Relaxed structures from a DFT study of interstitial O in SiC (P63mc); 4H polytype

They can include metastable forms, forms that only their symmetry keeps from distorting, and reference structures, such as a clean host or a free molecule. Many lattices were held, and may come from another functional. Learned potentials proposed many of the starting structures, and made any amorphous part.

A supercell with the defect (80 C, 1 O and 80 Si atoms, charge +1, net moment 1 μB), relaxed in HSE06:
161
Lattice="-6.1558 10.6622 0 7.6948 -2.6655 -10.0772 -12.3116 -5.3311 0" pbc="T T T"
Si -4.635 -7.955 -10.07
Si -6.155 -0.026 -10.074
Si -0.008 0.009 -10.071
Si -7.705 2.663 -10.069
Si -0.044 5.359 -10.074
Si -9.333 0.214 -9.942
Si 1.294 2.646 -9.943
C -6.152 -5.327 -8.188
C -3.074 -5.33 -8.186
C -7.703 -2.657 -8.215
C -4.609 -2.668 -8.188
C -1.535 -2.665 -8.19
C 1.541 -2.662 -8.193
C 4.616 -2.658 -8.193
C -6.158 -0.003 -8.188
C -3.081 -0.002 -8.187
C -0.005 0.001 -8.184
C 3.08 0.007 -8.193
C -10.775 2.68 -8.177
C -7.699 2.666 -8.181
C -4.626 2.662 -8.189
C -1.556 2.658 -8.189
C -6.155 5.332 -8.192
C -3.08 5.331 -8.193
C -0.005 5.341 -8.19
C -9.248 0.044 -8.119
C 1.492 2.661 -8.121
Si -6.15 -3.554 -7.556
Si -3.071 -3.555 -7.554
Si 0.001 -3.553 -7.566
Si -7.693 -0.88 -7.558
Si -4.616 -0.892 -7.556
Si -1.544 -0.894 -7.556
Si 1.539 -0.886 -7.565
Si 4.618 -0.885 -7.559
Si -6.16 1.776 -7.553
Si -3.092 1.774 -7.554
Si 3.071 1.774 -7.561
Si -7.693 4.447 -7.559
Si -4.621 4.439 -7.567
Si -1.541 4.436 -7.573
Si -3.077 7.111 -7.569
Si -0.005 7.12 -7.553
Si -4.616 -6.209 -7.548
Si -9.238 1.818 -7.507
Si -0.038 1.759 -7.515
Si 1.515 4.458 -7.519
C -7.696 -6.221 -5.664
C -9.232 -3.554 -5.667
C -6.158 -3.553 -5.665
C -3.077 -3.554 -5.659
C -7.695 -0.891 -5.666
C -4.618 -0.889 -5.662
C -1.541 -0.891 -5.66
C 1.54 -0.885 -5.673
C -12.311 1.777 -5.658
C -6.159 1.777 -5.658
C -3.082 1.776 -5.659
C -10.775 4.446 -5.656
C -7.698 4.442 -5.666
C -4.614 4.441 -5.674
C -1.512 4.425 -5.695
C -6.158 7.11 -5.672
C -3.074 7.105 -5.677
C -10.768 -0.888 -5.645
C -9.234 1.791 -5.63
C -0.005 1.765 -5.642
Si -6.16 5.332 -5.067
Si -3.041 5.31 -5.103
Si -4.616 8.002 -5.07
Si -6.158 -5.33 -5.039
Si -10.77 -2.671 -5.034
Si -7.694 -2.666 -5.039
Si -4.616 -2.665 -5.04
Si -1.539 -2.666 -5.039
Si -12.304 -0.002 -5.04
Si -9.226 0.004 -5.031
Si -6.154 0 -5.039
Si -3.079 0 -5.038
Si 0.001 -0.009 -5.035
Si 3.08 -0.003 -5.041
Si -10.777 2.673 -5.026
Si -7.688 2.674 -5.025
Si -4.618 2.668 -5.04
Si -1.536 2.659 -5.041
Si -9.235 5.333 -5.038
Si -1.54 7.996 -5.042
C -7.692 -2.671 -3.15
C -4.618 -2.667 -3.151
C -12.286 -0.01 -3.156
C -1.518 2.651 -3.158
C -12.314 5.327 -3.151
C -6.155 5.338 -3.172
C -2.998 5.287 -3.246
C -4.618 7.993 -3.176
C -9.234 -5.345 -3.146
C -10.76 -2.674 -3.148
C -9.218 0 -3.146
C -6.151 0.001 -3.15
C -3.076 0.001 -3.149
C 0.009 -0.011 -3.149
C -13.852 2.659 -3.145
C -10.773 2.666 -3.141
C -7.684 2.677 -3.135
C -4.613 2.673 -3.144
C -9.233 5.331 -3.149
C -7.695 7.997 -3.141
Si -4.536 6.175 -2.739
Si -10.767 -4.449 -2.519
Si -7.697 -4.449 -2.522
Si -12.295 -1.786 -2.523
Si -9.224 -1.778 -2.519
Si -6.155 -1.777 -2.522
Si -3.084 -1.773 -2.522
Si -13.815 0.875 -2.544
Si -10.755 0.887 -2.521
Si -7.682 0.895 -2.519
Si -4.614 0.893 -2.521
Si -1.53 0.881 -2.525
Si -15.398 3.535 -2.524
Si -3.049 3.535 -2.544
Si -12.313 3.552 -2.517
Si -9.234 3.557 -2.518
Si -6.145 3.577 -2.519
Si -10.779 6.219 -2.523
Si -7.699 6.222 -2.524
Si -6.154 8.882 -2.524
C -4.206 5.987 -0.969
C -10.771 -4.445 -0.62
C -12.288 -1.788 -0.625
C -9.222 -1.773 -0.624
C -6.163 -1.773 -0.626
C -13.75 0.873 -0.64
C -10.735 0.889 -0.626
C -7.675 0.907 -0.623
C -4.622 0.908 -0.626
C -1.54 0.885 -0.629
C -15.435 3.501 -0.61
C -12.324 3.549 -0.622
C -3.02 3.49 -0.642
C -9.242 3.558 -0.622
C -6.137 3.626 -0.608
C -13.867 6.207 -0.624
C -10.811 6.223 -0.627
C -7.787 6.236 -0.618
C -9.259 8.901 -0.626
C -6.206 8.945 -0.619
O -5.2 6.554 -0.185
Si -13.815 -2.696 -0.002
Si -10.756 -2.666 0
Si -7.697 -2.67 -0.003
Si -15.186 -0.111 -0.007
Si -12.246 -0.013 -0.002
Si -9.211 0.004 -0.001
Si -6.151 0.005 -0.003
Si -3.087 0.013 -0.004
Si -10.777 2.66 0
Si -4.599 2.683 0.001
Si -12.333 5.323 -0.001
Si -9.303 5.327 0
Si -10.791 7.999 -0.004
